Relaxed structures: F-43m GaAs(110) on Fm-3m CeO2(110)

1 cell of GaAs(110) on 1 of CeO2(110), with [1-10] along [1-10]; the film is strained by −4.0% and −4.0% in the plane and +2.6% along its normal. The learned potential PET-MAD placed the film on the substrate, for up to three pairs of terminations. DFT then relaxed up to 6 Å on each side of the interface, with the rest of the substrate held and the rest of the film rigid, and the same atoms of each slab alone.

The strained slab of F-43m GaAs(110) alone (12 As and 12 Ga atoms), relaxed in r2SCAN+rVV10:
24
Lattice="3.8341 0 0 0 5.4222 0 0 0 38.4" pbc="T T F"
As 3.834 3.579 7.632
Ga 1.916 2.369 8.348
Ga 0.002 4.636 9.866
As 1.919 0.65 10.013
As 0.001 3.392 11.993
Ga 1.918 1.967 12.055
As 1.919 0.651 14.076
Ga 0.001 4.661 14.076
Ga 1.918 1.95 16.126
As 0.002 3.362 16.126
As 1.919 0.651 18.175
Ga 0.001 4.661 18.175
Ga 1.918 1.95 20.224
As 0.002 3.362 20.224
As 1.919 0.651 22.274
Ga 0.001 4.661 22.274
Ga 1.918 1.95 24.323
As 0.002 3.362 24.323
Ga 0.003 4.681 26.343
As 1.92 0.68 26.395
As 0.005 3.363 28.378
Ga 1.923 1.935 28.523
Ga 3.831 5.082 30.045
As 1.915 0.87 30.753
